Relaxed surfaces of CoZn3Se4 (I-42m)

Miller indices refer to the conventional cell with roughly a = 5.7 Å, c = 11.3 Å. A slab's termination, or an adsorbate's site, needn't be the most stable one. Unless it was free, the lattice is the bulk crystal's, which may come from another functional.

A (110) slab (6 Co, 24 Se and 18 Zn atoms), relaxed in r2SCAN with the first 16 atoms held:
48
Lattice="6.9075 0 0 2.3225 13.0319 0 0 0 24.0246" pbc="T T F"
Zn 3.454 0 11.026
Se 5.769 0.806 11.05
Zn 5.761 3.258 11.026
Se 1.169 4.064 11.002
Zn 1.161 6.516 11.026
Se 3.476 7.322 11.05
Zn 3.469 9.774 11.026
Se 5.784 10.58 11.002
Co 0 0 13.022
Se 2.279 0.803 13.022
Zn 2.307 3.258 13.022
Se 4.614 4.1 13.022
Co 4.615 6.516 13.022
Se 6.894 7.319 13.022
Zn 6.922 9.774 13.022
Se 2.321 10.616 13.022
Se 5.848 0.751 6.872
Se 1.263 3.999 6.926
Se 3.556 7.267 6.872
Se 5.878 10.515 6.926
Zn 6.086 3.023 7.526
Zn 1.491 6.289 7.526
Zn 3.793 9.539 7.526
Zn 6.106 12.805 7.526
Zn 6.875 0.022 8.956
Se 2.284 0.857 9.045
Co 2.281 3.275 8.984
Se 4.564 4.076 9.046
Zn 4.583 6.538 8.956
Se 6.899 7.373 9.045
Co 6.896 9.791 8.984
Se 2.272 10.592 9.046
Se 5.734 0.833 14.967
Se 1.147 4.08 15.01
Se 3.441 7.349 14.967
Se 5.762 10.596 15.01
Zn 3.401 0.036 15.103
Zn 5.709 3.298 15.103
Zn 8.016 6.552 15.103
Zn 3.417 9.814 15.103
Zn 4.911 6.308 16.543
Zn 2.618 12.824 16.543
Co 2.534 3.097 16.659
Co 7.149 9.613 16.659
Se 2.367 0.789 17.166
Se 4.654 4.023 17.167
Se 6.982 7.305 17.166
Se 2.362 10.539 17.167

A (102) slab (12 Co, 48 Se and 36 Zn atoms), relaxed in r2SCAN:
96
Lattice="11.2921 0 0 5.6461 15.9564 0 0 0 24.0361" pbc="T T F"
Se 4.265 11.968 6.85
Se 9.911 11.968 6.85
Se 4.311 0.003 6.913
Se 9.957 0.003 6.913
Se 4.227 4.012 6.875
Se 9.873 4.012 6.875
Se 4.239 7.965 6.862
Se 9.885 7.965 6.862
Co 3.041 5.992 7.395
Co 8.687 5.992 7.395
Zn 3.152 1.987 7.528
Zn 8.798 1.987 7.528
Zn 8.787 9.979 7.512
Zn 14.433 9.979 7.512
Zn 8.811 13.966 7.539
Zn 14.457 13.966 7.539
Zn 5.534 4.003 8.913
Zn 11.18 4.003 8.913
Zn 5.532 7.968 8.91
Zn 11.179 7.968 8.91
Zn 5.556 11.966 8.912
Zn 11.202 11.966 8.912
Co 5.564 0.013 8.967
Co 11.21 0.013 8.967
Se 1.311 1.987 9.059
Se 6.957 1.987 9.059
Se 6.993 5.985 9.052
Se 12.639 5.985 9.052
Se 6.981 9.968 9.085
Se 12.627 9.968 9.085
Se 6.955 13.989 9.056
Se 12.601 13.989 9.056
Se 4.174 0.004 10.967
Se 9.82 0.004 10.967
Se 4.196 3.996 11.01
Se 9.842 3.996 11.01
Se 4.153 8.005 10.981
Se 9.799 8.005 10.981
Se 9.801 11.947 10.977
Se 15.447 11.947 10.977
Zn 2.744 2.012 11.074
Zn 8.39 2.012 11.074
Zn 2.753 5.985 11.07
Zn 8.399 5.985 11.07
Co 8.397 9.977 11.055
Co 14.043 9.977 11.055
Zn 8.389 13.958 11.066
Zn 14.036 13.958 11.066
Zn 5.567 0.012 12.971
Zn 11.213 0.012 12.971
Co 5.573 4 12.984
Co 11.219 4 12.984
Zn 5.575 7.984 12.964
Zn 11.221 7.984 12.964
Se 7.018 9.974 13.029
Se 12.664 9.974 13.029
Zn 5.568 11.959 12.968
Zn 11.214 11.959 12.968
Se 1.328 2.026 13.062
Se 6.974 2.026 13.062
Se 6.978 5.967 13.055
Se 12.624 5.967 13.055
Se 6.998 13.967 13.072
Se 12.644 13.967 13.072
Se 4.157 4.003 14.952
Se 9.803 4.003 14.952
Se 4.166 7.985 14.981
Se 9.813 7.985 14.981
Se 9.778 11.986 14.98
Se 15.424 11.986 14.98
Se 9.78 15.941 14.982
Se 15.426 15.941 14.982
Zn 2.731 2.004 15.125
Zn 8.378 2.004 15.125
Zn 2.708 6.001 15.128
Zn 8.354 6.001 15.128
Zn 8.358 9.968 15.126
Zn 14.004 9.968 15.126
Co 8.387 13.965 15.074
Co 14.033 13.965 15.074
Zn 0.343 0.005 16.5
Zn 5.989 0.005 16.5
Zn 5.963 3.992 16.526
Zn 11.609 3.992 16.526
Zn 5.974 11.98 16.51
Zn 11.62 11.98 16.51
Co 5.861 7.985 16.638
Co 11.507 7.985 16.638
Se 7.134 13.965 17.125
Se 12.78 13.965 17.125
Se 1.442 2.004 17.188
Se 7.088 2.004 17.188
Se 7.057 6.01 17.172
Se 12.704 6.01 17.172
Se 7.054 9.959 17.168
Se 12.7 9.959 17.168
